Relaxed structures: F-43m CdTe(110) on I-42m Zr3GeO8(101)

3 cells of CdTe(110) on 3 of Zr3GeO8(101), with [001] along [11-1]; the film is strained by +0.1% and −3.7% in the plane and +2.2% along its normal. The learned potential PET-MAD placed the film on the substrate, for up to three pairs of terminations. DFT then relaxed up to 6 Å on each side of the interface, with the rest of the substrate held and the rest of the film rigid, and the same atoms of each slab alone.

The interface (30 Cd, 12 Ge, 96 O, 30 Te and 36 Zr atoms), relaxed in r2SCAN+rVV10:
204
Lattice="-2.5044 5.7962 0 -12.5221 -5.7962 0 0 0 56" pbc="T T F"
O -11.461 -3.133 7.459
O -8.957 2.664 7.459
O -3.948 2.664 7.459
Ge -10.463 -2.103 8.396
Ge -5.454 -2.103 8.396
Ge -2.949 3.693 8.396
O -10.941 -0.425 8.581
O -5.932 -0.425 8.581
O -0.923 -0.425 8.581
O -13.436 0.328 8.665
O -8.428 0.328 8.665
O -3.419 0.328 8.665
Zr -12.431 -4.327 8.999
O -13.862 -2.368 9.018
O -8.853 -2.368 9.018
Zr -9.926 1.469 8.999
Zr -4.917 1.469 8.999
O -6.348 3.428 9.018
O -11.407 -2.605 9.968
O -6.398 -2.605 9.968
O -3.894 3.191 9.968
Zr -12.541 -0.625 10.128
Zr -7.533 -0.625 10.128
Zr -2.524 -0.625 10.128
O -11.505 1.213 10.425
O -6.496 1.213 10.425
O -1.487 1.213 10.425
O -11.475 -4.995 11.101
O -8.97 0.801 11.101
O -3.962 0.801 11.101
Zr -9.96 -3.103 11.398
Zr -7.456 2.693 11.398
Zr -2.447 2.693 11.398
O -13.468 -1.792 11.743
O -8.459 -1.792 11.743
O -5.955 4.005 11.743
O -11.072 -0.944 11.942
O -6.064 -0.944 11.942
O -3.559 4.852 11.942
Ge -12.535 -5.424 12.461
Ge -10.031 0.372 12.461
Ge -5.022 0.372 12.461
O -11.087 1.692 13.026
O -6.078 1.692 13.026
O -1.069 1.692 13.026
O -11.003 -3.256 13.118
O -8.499 2.541 13.118
O -3.49 2.541 13.118
Zr -12.522 -1.971 13.596
Zr -7.513 -1.971 13.596
Zr -5.009 3.825 13.596
O -13.957 0.002 13.835
O -8.949 0.002 13.835
O -3.94 0.002 13.835
O -11.537 -0.457 14.554
O -6.528 -0.457 14.554
O -1.519 -0.457 14.554
Zr -10.018 -4.329 14.725
Zr -7.513 1.468 14.725
Zr -2.504 1.468 14.725
O -9.032 -2.404 14.896
O -6.528 3.392 14.896
O -1.519 3.392 14.896
O -11.453 -2.863 15.615
O -6.444 -2.863 15.615
O -3.94 2.933 15.615
Zr -10.018 -0.889 15.854
Zr -5.009 -0.889 15.854
Zr -2.504 4.907 15.854
O -13.508 0.395 16.332
O -8.499 0.395 16.332
O -3.49 0.395 16.332
O -11.087 1.243 16.424
O -6.078 1.243 16.424
O -1.069 1.243 16.424
Ge -12.522 -3.246 16.984
Ge -7.513 -3.246 16.984
Ge -5.009 2.55 16.984
O -13.591 -1.94 17.543
O -8.582 -1.94 17.543
O -6.078 3.857 17.543
O -11.003 -1.091 17.635
O -5.994 -1.091 17.635
O -3.49 4.705 17.635
Zr -12.522 0.193 18.113
Zr -7.513 0.193 18.113
Zr -2.504 0.193 18.113
O -11.453 -3.629 18.353
O -8.949 2.167 18.353
O -3.94 2.167 18.353
O -9.032 -4.089 19.072
O -6.528 1.707 19.072
O -1.519 1.707 19.072
Zr -10.018 -2.164 19.242
Zr -5.009 -2.164 19.242
Zr -2.504 3.632 19.242
O -14.041 -0.24 19.413
O -9.032 -0.24 19.413
O -4.023 -0.24 19.413
O -6.496 -0.746 20.075
O -3.959 5.09 20.101
O -11.452 -0.641 20.172
Zr -12.508 -4.524 20.334
Zr -4.964 1.307 20.355
Zr -9.997 1.281 20.461
O -11.03 -3.199 20.816
O -3.448 2.563 20.846
O -8.488 2.55 20.868
O -8.621 -2.383 20.991
O -13.624 -2.324 21.007
O -6.065 3.4 20.954
Ge -7.597 -0.987 21.436
Ge -12.584 -0.972 21.485
Ge -2.561 -1.027 21.453
O -8.733 0.23 22.008
O -3.684 0.229 21.966
O -13.687 0.307 22
O -6.134 1.007 22.012
O -1.099 1.065 22.046
O -11.102 1.165 22.365
Zr -10.085 -3.26 22.602
Zr -7.446 2.432 22.704
Zr -2.415 2.527 22.681
O -11.542 -1.535 22.809
O -6.557 -1.458 22.825
O -3.961 4.306 22.798
O -3.985 -1.721 23.617
Zr -5.191 0.126 23.668
Zr -0.247 0.177 23.713
O -9.169 -1.734 23.773
O -14.128 -1.634 23.786
O -3.868 1.867 23.916
Zr -10.239 0.198 24.026
O -8.906 1.926 23.979
O -11.3 -3.936 24.096
O -6.297 1.668 24.434
O -1.294 1.739 24.452
Zr -12.481 -2.34 24.704
Zr -7.442 -2.272 24.705
Zr -4.967 3.34 24.679
O -11.525 -0.702 25.234
O -5.895 -1.062 25.25
O -10.949 1.844 25.286
O -3.878 4.961 25.306
Cd -1.726 0.637 26.917
Te -8.776 -0.679 27.042
Cd -9.633 -3.494 27.055
Te -4.32 1.657 27.227
Cd -5.994 -0.55 27.422
Te -12.437 -3.076 27.506
Te -7.685 3.272 29.368
Te -3.464 5.155 29.444
Cd -13.252 -1.244 29.513
Cd -8.962 0.744 29.53
Te -11.723 1.111 29.549
Cd -4.915 2.825 29.71
Cd -9.862 -3.175 31.854
Te -12.621 -2.674 31.854
Cd -5.688 -1.243 31.854
Te -8.447 -0.742 31.854
Cd -1.514 0.689 31.854
Te -4.273 1.19 31.854
Cd -13.201 -1.243 34.213
Cd -9.027 0.689 34.213
Te -11.786 1.19 34.213
Cd -4.853 2.621 34.213
Te -7.612 3.122 34.213
Te -3.438 5.054 34.213
Cd -9.862 -3.175 36.572
Te -12.621 -2.674 36.571
Cd -5.688 -1.243 36.572
Te -8.447 -0.742 36.571
Cd -1.514 0.689 36.572
Te -4.273 1.19 36.571
Cd -13.201 -1.243 38.93
Cd -9.027 0.689 38.93
Te -11.786 1.19 38.93
Cd -4.853 2.621 38.93
Te -7.612 3.122 38.93
Te -3.438 5.054 38.93
Cd -9.862 -3.175 41.289
Te -12.621 -2.674 41.288
Cd -5.688 -1.243 41.289
Te -8.447 -0.742 41.288
Cd -1.514 0.689 41.289
Te -4.273 1.19 41.288
Cd -13.201 -1.243 43.647
Cd -9.027 0.689 43.647
Te -11.786 1.19 43.647
Cd -4.853 2.621 43.647
Te -7.612 3.122 43.647
Te -3.438 5.054 43.647
Te -12.611 -2.734 45.944
Te -8.437 -0.802 45.944
Te -4.263 1.13 45.944
Cd -9.845 -3.255 46.092
Cd -5.671 -1.323 46.092
Cd -1.497 0.609 46.092
Cd -13.384 -0.803 47.764
Cd -9.21 1.129 47.764
Cd -5.036 3.061 47.764
Te -11.847 1.348 48.581
Te -7.673 3.28 48.581
Te -3.499 5.212 48.581

The strained slab of F-43m CdTe(110) alone (30 Cd and 30 Te atoms), relaxed in r2SCAN+rVV10:
60
Lattice="-2.5044 5.7962 0 -12.5221 -5.7962 0 0 0 35.84" pbc="T T F"
Te -12.706 -2.49 7.09
Te -8.531 -0.559 7.092
Te -4.357 1.374 7.089
Cd -10.069 -2.708 7.907
Cd -5.895 -0.777 7.907
Cd -1.72 1.156 7.906
Cd -13.206 -1.297 9.577
Cd -9.032 0.636 9.578
Cd -4.858 2.567 9.578
Te -11.799 1.158 9.727
Te -7.624 3.091 9.726
Te -3.451 5.021 9.726
Cd -9.885 -3.146 12.025
Te -12.645 -2.645 12.025
Cd -5.711 -1.214 12.025
Te -8.47 -0.713 12.025
Cd -1.537 0.718 12.025
Te -4.296 1.219 12.025
Cd -13.225 -1.214 14.384
Cd -9.051 0.718 14.384
Te -11.81 1.219 14.383
Cd -4.877 2.65 14.384
Te -7.636 3.151 14.383
Te -3.462 5.084 14.383
Cd -9.885 -3.146 16.742
Te -12.645 -2.645 16.742
Cd -5.711 -1.214 16.742
Te -8.47 -0.713 16.742
Cd -1.537 0.718 16.742
Te -4.296 1.219 16.742
Cd -13.225 -1.214 19.101
Cd -9.051 0.718 19.101
Te -11.81 1.219 19.1
Cd -4.877 2.65 19.101
Te -7.636 3.151 19.1
Te -3.462 5.084 19.1
Cd -9.885 -3.146 21.459
Te -12.645 -2.645 21.459
Cd -5.711 -1.214 21.459
Te -8.47 -0.713 21.459
Cd -1.537 0.718 21.459
Te -4.296 1.219 21.459
Cd -13.225 -1.214 23.818
Cd -9.051 0.718 23.818
Te -11.81 1.219 23.817
Cd -4.877 2.65 23.818
Te -7.636 3.151 23.817
Te -3.462 5.084 23.817
Te -12.634 -2.705 26.114
Te -8.46 -0.773 26.114
Te -4.286 1.159 26.114
Cd -9.869 -3.226 26.262
Cd -5.695 -1.294 26.262
Cd -1.521 0.638 26.262
Cd -13.407 -0.774 27.934
Cd -9.233 1.158 27.934
Cd -5.059 3.09 27.934
Te -11.87 1.377 28.751
Te -7.696 3.31 28.751
Te -3.522 5.242 28.751

The interface (30 Cd, 12 Ge, 96 O, 30 Te and 36 Zr atoms), relaxed in r2SCAN+rVV10:
204
Lattice="-2.5044 5.7962 0 -12.5221 -5.7962 0 0 0 56" pbc="T T F"
O -14.022 -0.869 7.487
O -9.013 -0.869 7.487
O -4.004 -0.869 7.487
O -10.977 1.69 8.044
O -5.968 1.69 8.044
O -0.959 1.69 8.044
Zr -12.691 0.657 8.074
Zr -7.682 0.657 8.074
Zr -2.673 0.657 8.074
O -10.918 -3.159 8.258
O -8.414 2.637 8.258
O -3.405 2.637 8.258
Ge -10.004 -1.688 8.691
Ge -4.996 -1.688 8.691
Ge -2.491 4.108 8.691
O -11.368 -0.617 9.205
O -6.359 -0.617 9.205
O -1.35 -0.617 9.205
Zr -12.635 -3.873 9.825
O -13.651 0.505 9.761
O -8.642 0.505 9.761
O -3.633 0.505 9.761
Zr -10.13 1.923 9.825
Zr -5.121 1.923 9.825
O -13.947 -2.076 10.096
O -8.938 -2.076 10.096
O -6.434 3.72 10.096
O -11.533 -2.57 10.984
O -6.524 -2.57 10.984
O -4.02 3.226 10.984
Zr -12.533 -0.675 11.206
Zr -7.524 -0.675 11.206
Zr -2.515 -0.675 11.206
O -11.466 1.243 11.229
O -6.457 1.243 11.229
O -1.448 1.243 11.229
O -11.297 -5.012 12.215
O -8.793 0.784 12.215
O -3.784 0.784 12.215
Zr -10.052 -3.097 12.294
Zr -7.547 2.7 12.294
Zr -2.538 2.7 12.294
O -13.508 -1.77 12.77
O -8.499 -1.77 12.77
O -5.994 4.027 12.77
O -11.087 -0.921 12.863
O -6.078 -0.921 12.863
O -3.573 4.875 12.863
Ge -12.522 -5.411 13.422
Ge -10.018 0.386 13.422
Ge -5.009 0.386 13.422
O -11.087 1.692 13.981
O -6.078 1.692 13.981
O -1.069 1.692 13.981
O -11.003 -3.256 14.074
O -8.499 2.541 14.074
O -3.49 2.541 14.074
Zr -12.522 -1.971 14.551
Zr -7.513 -1.971 14.551
Zr -5.009 3.825 14.551
O -13.957 0.002 14.791
O -8.949 0.002 14.791
O -3.94 0.002 14.791
O -11.537 -0.457 15.51
O -6.528 -0.457 15.51
O -1.519 -0.457 15.51
Zr -10.018 -4.329 15.681
Zr -7.513 1.468 15.681
Zr -2.504 1.468 15.681
O -9.032 -2.404 15.851
O -6.528 3.392 15.851
O -1.519 3.392 15.851
O -11.453 -2.863 16.57
O -6.444 -2.863 16.57
O -3.94 2.933 16.57
Zr -10.018 -0.889 16.81
Zr -5.009 -0.889 16.81
Zr -2.504 4.907 16.81
O -13.508 0.395 17.287
O -8.499 0.395 17.287
O -3.49 0.395 17.287
O -11.087 1.243 17.38
O -6.078 1.243 17.38
O -1.069 1.243 17.38
Ge -12.522 -3.246 17.939
Ge -7.513 -3.246 17.939
Ge -5.009 2.55 17.939
O -13.591 -1.94 18.498
O -8.582 -1.94 18.498
O -6.078 3.857 18.498
O -11.003 -1.091 18.591
O -5.994 -1.091 18.591
O -3.49 4.705 18.591
Zr -12.522 0.193 19.069
Zr -7.513 0.193 19.069
Zr -2.504 0.193 19.069
O -11.453 -3.629 19.308
O -8.949 2.167 19.308
O -3.94 2.167 19.308
O -9.034 -4.081 20.039
O -6.523 1.682 20.023
O -1.512 1.702 20.033
Zr -10.01 -2.156 20.197
Zr -4.994 -2.177 20.174
Zr -2.496 3.632 20.196
O -14.055 -0.227 20.334
O -9.047 -0.22 20.341
O -4.043 -0.238 20.31
O -11.42 -0.659 21.09
O -6.397 -0.685 21.122
O -3.914 5.1 21.083
Zr -4.994 1.262 21.342
Zr -12.538 -4.519 21.354
Zr -10.042 1.285 21.351
O -11.01 -3.22 21.841
O -3.46 2.532 21.825
O -8.497 2.556 21.8
O -6.008 3.335 21.802
O -13.553 -2.41 21.888
O -8.567 -2.386 21.9
Ge -12.454 -1.145 22.439
Ge -4.955 4.609 22.431
Ge -7.455 -1.138 22.457
O -3.576 0.122 22.837
O -13.563 0.164 22.882
O -8.584 0.168 22.899
O -0.99 1.112 23.22
O -5.917 1.086 23.27
O -10.967 1.228 23.281
Zr -7.493 2.389 23.584
Zr -10.1 -3.269 23.697
O -11.298 -1.411 23.743
Zr -2.533 2.455 23.686
O -3.803 4.289 23.726
O -6.402 -1.536 23.827
O -6.424 3.827 24.426
Zr -4.76 -0.202 24.519
Zr -14.858 -0.132 24.49
Zr -9.852 0.034 24.577
O -14.039 -1.934 24.673
O -9.084 -1.815 24.831
O -11.34 -4.126 24.97
O -3.569 1.421 25.121
O -8.585 1.585 25.065
Cd -7.28 -2.438 26.11
Te -11.313 1.213 27.044
Cd -11.481 -3.701 27.234
Te -0.842 -0.01 27.269
Cd -3.344 1.19 27.322
Te -5.268 -1.057 27.401
Te -12.272 -1.914 29.316
Te -8.127 0.058 29.356
Cd -7.119 2.658 29.371
Te -4.248 2.346 29.608
Cd -2.456 4.481 29.631
Cd -10.773 0.486 29.768
Te -9.063 -3.627 31.817
Cd -11.822 -3.125 31.818
Te -4.889 -1.694 31.817
Cd -7.649 -1.193 31.818
Te -0.715 0.238 31.817
Cd -3.475 0.739 31.818
Te -12.403 -1.694 34.176
Te -8.229 0.238 34.176
Cd -10.988 0.739 34.177
Te -4.055 2.17 34.176
Cd -6.814 2.671 34.177
Cd -2.64 4.603 34.177
Te -9.063 -3.627 36.535
Cd -11.822 -3.125 36.535
Te -4.889 -1.694 36.535
Cd -7.649 -1.193 36.535
Te -0.715 0.238 36.535
Cd -3.475 0.739 36.535
Te -12.403 -1.694 38.893
Te -8.229 0.238 38.893
Cd -10.988 0.739 38.894
Te -4.055 2.17 38.893
Cd -6.814 2.671 38.894
Cd -2.64 4.603 38.894
Te -9.063 -3.627 41.252
Cd -11.822 -3.125 41.252
Te -4.889 -1.694 41.252
Cd -7.649 -1.193 41.252
Te -0.715 0.238 41.252
Cd -3.475 0.739 41.252
Te -12.403 -1.694 43.61
Te -8.229 0.238 43.61
Cd -10.988 0.739 43.611
Te -4.055 2.17 43.61
Cd -6.814 2.671 43.611
Cd -2.64 4.603 43.611
Te -9.074 -3.566 45.907
Te -4.9 -1.634 45.907
Te -0.726 0.298 45.907
Cd -11.839 -3.045 46.055
Cd -7.665 -1.113 46.055
Cd -3.491 0.819 46.055
Cd -10.806 0.299 47.727
Cd -6.631 2.231 47.727
Cd -2.457 4.163 47.727
Te -12.342 -1.853 48.544
Te -8.168 0.08 48.544
Te -3.994 2.012 48.544

The interface (30 Cd, 12 Ge, 96 O, 30 Te and 36 Zr atoms), relaxed in r2SCAN+rVV10:
204
Lattice="-2.5044 5.7962 0 -12.5221 -5.7962 0 0 0 56" pbc="T T F"
O -11.058 -4.272 7.429
O -8.553 1.524 7.429
O -3.545 1.524 7.429
O -11.574 -0.954 7.762
O -6.565 -0.954 7.762
O -4.061 4.842 7.762
Zr -12.232 -2.787 8.092
Zr -7.223 -2.787 8.092
Zr -4.718 3.009 8.092
O -13.842 -1.387 8.765
O -8.833 -1.387 8.765
O -3.824 -1.387 8.765
Zr -12.566 0.457 8.795
Zr -7.557 0.457 8.795
Zr -2.548 0.457 8.795
O -10.952 1.756 9.258
O -5.943 1.756 9.258
O -0.935 1.756 9.258
O -11.088 -2.951 9.72
O -8.583 2.845 9.72
O -3.574 2.845 9.72
Ge -9.916 -1.658 10.119
Ge -4.907 -1.658 10.119
Ge -2.403 4.138 10.119
O -11.044 -0.433 10.675
O -6.035 -0.433 10.675
O -1.027 -0.433 10.675
O -13.5 0.383 10.686
O -8.491 0.383 10.686
O -3.483 0.383 10.686
Zr -12.533 -4.151 11.197
Zr -10.029 1.646 11.197
Zr -5.02 1.646 11.197
O -13.91 -2.191 11.45
O -8.901 -2.191 11.45
O -6.397 3.605 11.45
O -11.559 -2.633 12.226
O -6.55 -2.633 12.226
O -4.046 3.163 12.226
Zr -12.507 -0.692 12.353
Zr -7.498 -0.692 12.353
Zr -2.49 -0.692 12.353
O -11.539 1.228 12.505
O -6.53 1.228 12.505
O -1.521 1.228 12.505
O -11.453 -5.027 13.23
O -8.949 0.769 13.23
O -3.94 0.769 13.23
Zr -10.018 -3.054 13.469
Zr -7.513 2.743 13.469
Zr -2.504 2.743 13.469
O -13.508 -1.77 13.947
O -8.499 -1.77 13.947
O -5.994 4.027 13.947
O -11.087 -0.921 14.04
O -6.078 -0.921 14.04
O -3.573 4.875 14.04
Ge -12.522 -5.411 14.599
Ge -10.018 0.386 14.599
Ge -5.009 0.386 14.599
O -11.087 1.692 15.158
O -6.078 1.692 15.158
O -1.069 1.692 15.158
O -11.003 -3.256 15.25
O -8.499 2.541 15.25
O -3.49 2.541 15.25
Zr -12.522 -1.971 15.728
Zr -7.513 -1.971 15.728
Zr -5.009 3.825 15.728
O -13.957 0.002 15.968
O -8.949 0.002 15.968
O -3.94 0.002 15.968
O -11.537 -0.457 16.687
O -6.528 -0.457 16.687
O -1.519 -0.457 16.687
Zr -10.018 -4.329 16.857
Zr -7.513 1.468 16.857
Zr -2.504 1.468 16.857
O -9.032 -2.404 17.028
O -6.528 3.392 17.028
O -1.519 3.392 17.028
O -11.453 -2.863 17.747
O -6.444 -2.863 17.747
O -3.94 2.933 17.747
Zr -10.018 -0.889 17.987
Zr -5.009 -0.889 17.987
Zr -2.504 4.907 17.987
O -13.508 0.395 18.464
O -8.499 0.395 18.464
O -3.49 0.395 18.464
O -11.087 1.243 18.557
O -6.078 1.243 18.557
O -1.069 1.243 18.557
Ge -12.522 -3.246 19.116
Ge -7.513 -3.246 19.116
Ge -5.009 2.55 19.116
O -13.59 -1.951 19.676
O -8.586 -1.954 19.682
O -6.08 3.847 19.664
O -10.999 -1.057 19.805
O -5.999 -1.048 19.8
O -3.486 4.745 19.81
Zr -12.534 0.233 20.241
Zr -2.52 0.235 20.242
Zr -7.538 0.241 20.259
O -11.383 -3.65 20.411
O -3.862 2.149 20.4
O -8.851 2.152 20.371
O -8.989 -4.077 21.289
O -6.469 1.713 21.257
O -1.484 1.706 21.289
Zr -10.015 -2.151 21.378
Zr -5.011 -2.165 21.355
Zr -2.526 3.627 21.389
O -3.977 -0.295 21.541
O -13.986 -0.289 21.564
O -9.009 -0.274 21.581
O -6.42 -0.77 22.4
O -11.432 -0.719 22.395
O -3.883 5.034 22.441
Zr -12.523 -4.662 22.574
Zr -10.101 1.098 22.639
Zr -5.024 1.119 22.575
O -8.56 2.419 22.8
O -11.083 -3.239 22.871
O -3.598 2.523 22.875
O -13.837 -2.226 23.293
O -8.777 -2.234 23.321
O -6.32 3.579 23.295
Ge -12.528 -1.096 23.766
Ge -7.423 -1.138 23.848
Ge -4.943 4.617 23.833
O -3.318 0.308 24.254
O -13.365 0.383 24.272
O -5.899 1.247 24.313
O -0.845 1.202 24.333
O -8.34 0.301 24.37
O -10.903 1.244 24.439
Zr -2.505 2.181 24.543
Zr -7.601 2.269 24.49
Zr -10.053 -3.483 24.56
O -6.426 -1.986 25.018
O -11.61 -1.849 25.052
O -4.077 3.799 25.151
Te -5.405 0.392 27.063
Cd -12.147 -1.475 27.228
Te -9.439 -2.127 27.289
Cd -4.434 3.053 27.297
Te -1.657 2.409 27.417
Cd -8.079 0.234 27.617
Cd -5.109 -0.926 29.476
Te -13.043 0.152 29.452
Te -8.771 2.195 29.532
Cd -0.764 0.802 29.555
Te -4.867 4.314 29.707
Cd -9.04 -3.326 29.803
Te -9.728 -1.637 31.935
Cd -12.487 -1.135 31.936
Te -5.554 0.296 31.935
Cd -8.313 0.797 31.936
Te -1.38 2.228 31.935
Cd -4.139 2.729 31.936
Cd -9.148 -3.067 34.294
Cd -4.974 -1.135 34.294
Te -13.067 0.296 34.294
Cd -0.8 0.797 34.294
Te -8.893 2.228 34.294
Te -4.719 4.16 34.294
Te -9.728 -1.637 36.653
Cd -12.487 -1.135 36.653
Te -5.554 0.296 36.653
Cd -8.313 0.797 36.653
Te -1.38 2.228 36.653
Cd -4.139 2.729 36.653
Cd -9.148 -3.067 39.012
Cd -4.974 -1.135 39.012
Te -13.067 0.296 39.011
Cd -0.8 0.797 39.012
Te -8.893 2.228 39.011
Te -4.719 4.16 39.011
Te -9.728 -1.637 41.37
Cd -12.487 -1.135 41.37
Te -5.554 0.296 41.37
Cd -8.313 0.797 41.37
Te -1.38 2.228 41.37
Cd -4.139 2.729 41.37
Cd -9.148 -3.067 43.729
Cd -4.974 -1.135 43.729
Te -13.067 0.296 43.728
Cd -0.8 0.797 43.729
Te -8.893 2.228 43.728
Te -4.719 4.16 43.728
Te -9.738 -1.576 46.025
Te -5.564 0.356 46.025
Te -1.39 2.288 46.025
Cd -12.504 -1.055 46.173
Cd -8.33 0.877 46.173
Cd -4.156 2.809 46.173
Cd -8.966 -3.507 47.845
Cd -4.792 -1.575 47.845
Cd -0.618 0.357 47.845
Te -13.007 0.138 48.662
Te -8.833 2.07 48.662
Te -4.659 4.002 48.662
